Relaxed structures: Pnnm FeP2(101) on Pnnm RuP2(101)

1 cell of FeP2(101) on 1 of RuP2(101), with [10-1] along [10-1]; the film is strained by +4.8% and +4.4% in the plane and −1.7% along its normal. The learned potential PET-MAD placed the film on the substrate, for up to three pairs of terminations. DFT then relaxed up to 6 Å on each side of the interface, with the rest of the substrate held and the rest of the film rigid, and the same atoms of each slab alone.

The interface (20 Fe, 76 P and 18 Ru atoms), relaxed in r2SCAN+rVV10:
114
Lattice="5.8654 0 0 0 5.8914 0 0 0 57.6" pbc="T T F"
P 1.887 5.123 6.847
P 4.821 3.719 6.853
Ru 2.664 3.01 7.257
Ru 5.599 5.83 7.256
P 3.401 0.756 7.363
P 0.467 2.193 7.365
P 3.39 3.682 9.257
P 0.46 5.158 9.257
Ru 4.109 0.007 9.682
Ru 1.174 2.941 9.682
P 1.914 0.751 10.056
P 4.843 2.196 10.057
P 1.951 3.69 11.754
P 4.884 5.147 11.754
Ru 2.672 0 12.161
Ru 5.605 2.946 12.161
P 0.46 0.744 12.569
P 3.392 2.201 12.569
P 0.528 3.69 14.268
P 3.461 5.147 14.268
Ru 1.249 0 14.675
Ru 4.182 2.946 14.675
P 4.902 0.744 15.083
P 1.97 2.201 15.083
P 4.971 3.69 16.782
P 2.038 5.147 16.782
Ru 5.692 0 17.19
Ru 2.759 2.946 17.19
P 3.479 0.744 17.598
P 0.547 2.201 17.598
P 3.548 3.69 19.296
P 0.615 5.147 19.296
Ru 4.269 0 19.704
Ru 1.336 2.946 19.704
P 2.057 0.744 20.112
P 4.989 2.201 20.112
P 2.125 3.69 21.81
P 5.058 5.147 21.81
Ru 2.846 0 22.218
Ru 5.779 2.946 22.218
P 0.634 0.744 22.626
P 3.566 2.201 22.626
P 0.707 3.69 24.323
P 3.64 5.147 24.322
Ru 1.431 0.001 24.731
Ru 4.363 2.945 24.731
P 5.084 0.747 25.144
P 2.151 2.198 25.143
P 5.152 3.692 26.836
P 2.22 5.145 26.836
Ru 2.94 2.95 27.239
Ru 0.008 5.887 27.239
P 3.671 0.737 27.691
P 0.737 2.208 27.69
P 3.727 3.72 29.315
P 0.795 5.117 29.315
Fe 1.555 2.952 29.668
Fe 4.49 5.884 29.669
P 2.334 0.758 30.071
P 5.266 2.188 30.07
P 2.367 3.702 31.626
P 5.301 5.135 31.628
Fe 3.142 0 32.023
Fe 0.209 2.944 32.023
P 0.983 0.765 32.421
P 3.914 2.181 32.42
P 1.008 3.707 33.971
P 3.942 5.128 33.971
Fe 1.788 0.001 34.372
Fe 4.715 2.943 34.37
P 5.484 0.754 34.766
P 2.55 2.189 34.765
P 5.516 3.702 36.311
P 2.589 5.132 36.31
Fe 0.421 0.001 36.707
Fe 3.349 2.943 36.705
P 4.118 0.754 37.1
P 1.183 2.189 37.099
P 4.15 3.702 38.645
P 1.223 5.132 38.644
Fe 4.92 0.001 39.041
Fe 1.982 2.943 39.039
P 2.751 0.754 39.435
P 5.682 2.189 39.433
P 2.783 3.702 40.98
P 5.721 5.132 40.979
Fe 3.553 0.001 41.375
Fe 0.616 2.943 41.373
P 1.385 0.754 41.769
P 4.315 2.189 41.768
P 1.417 3.702 43.314
P 4.355 5.132 43.313
Fe 2.187 0.001 43.71
Fe 5.114 2.943 43.708
P 0.018 0.754 44.103
P 2.949 2.189 44.102
P 0.05 3.702 45.648
P 2.988 5.132 45.647
Fe 0.82 0.001 46.044
Fe 3.748 2.943 46.042
P 4.517 0.754 46.438
P 1.582 2.189 46.436
P 4.59 3.722 47.971
P 1.66 5.114 47.971
Fe 2.452 2.958 48.345
Fe 5.388 5.88 48.346
P 3.216 0.759 48.714
P 0.281 2.189 48.715
P 3.257 3.72 50.435
P 0.325 5.121 50.434
Fe 4.039 0.08 50.583
Fe 1.105 2.874 50.583
P 1.941 0.829 50.898
P 4.878 2.125 50.899

The strained slab of Pnnm FeP2(101) alone (20 Fe and 40 P atoms), relaxed in r2SCAN+rVV10:
60
Lattice="5.8654 0 0 0 5.8914 0 0 0 34.56" pbc="T T F"
P 3.939 3.767 6.51
P 1.008 5.059 6.51
Fe 1.831 3.039 6.809
Fe 4.764 5.785 6.81
P 2.616 0.759 7.015
P 5.547 2.175 7.015
P 2.596 3.711 8.72
P 5.53 5.114 8.721
Fe 3.342 0.005 9.085
Fe 0.409 2.928 9.085
P 1.206 0.765 9.485
P 4.137 2.168 9.484
P 1.213 3.69 11.041
P 4.147 5.133 11.041
Fe 4.925 2.937 11.443
Fe 1.997 5.887 11.445
P 5.694 0.748 11.839
P 2.759 2.182 11.838
P 5.726 3.696 13.384
P 2.799 5.125 13.383
Fe 3.558 2.937 13.778
Fe 0.631 5.887 13.78
P 4.327 0.748 14.173
P 1.393 2.182 14.172
P 4.36 3.696 15.718
P 1.432 5.125 15.717
Fe 2.192 2.937 16.112
Fe 5.13 5.887 16.114
P 2.961 0.748 16.508
P 0.026 2.182 16.506
P 2.993 3.696 18.053
P 0.066 5.125 18.051
Fe 0.825 2.937 18.446
Fe 3.763 5.887 18.448
P 1.594 0.748 18.842
P 4.525 2.182 18.84
P 1.626 3.696 20.387
P 4.564 5.125 20.386
Fe 5.324 2.937 20.78
Fe 2.396 5.887 20.783
P 0.228 0.748 21.176
P 3.158 2.182 21.175
P 0.26 3.696 22.721
P 3.198 5.125 22.72
Fe 3.957 2.937 23.115
Fe 1.03 5.887 23.117
P 4.726 0.748 23.511
P 1.792 2.182 23.509
P 4.8 3.716 25.044
P 1.87 5.107 25.043
Fe 2.662 2.952 25.417
Fe 5.598 5.874 25.419
P 3.426 0.752 25.787
P 0.491 2.183 25.788
P 3.467 3.714 27.508
P 0.534 5.115 27.507
Fe 4.248 0.074 27.656
Fe 1.315 2.868 27.656
P 2.151 0.823 27.971
P 5.088 2.119 27.971
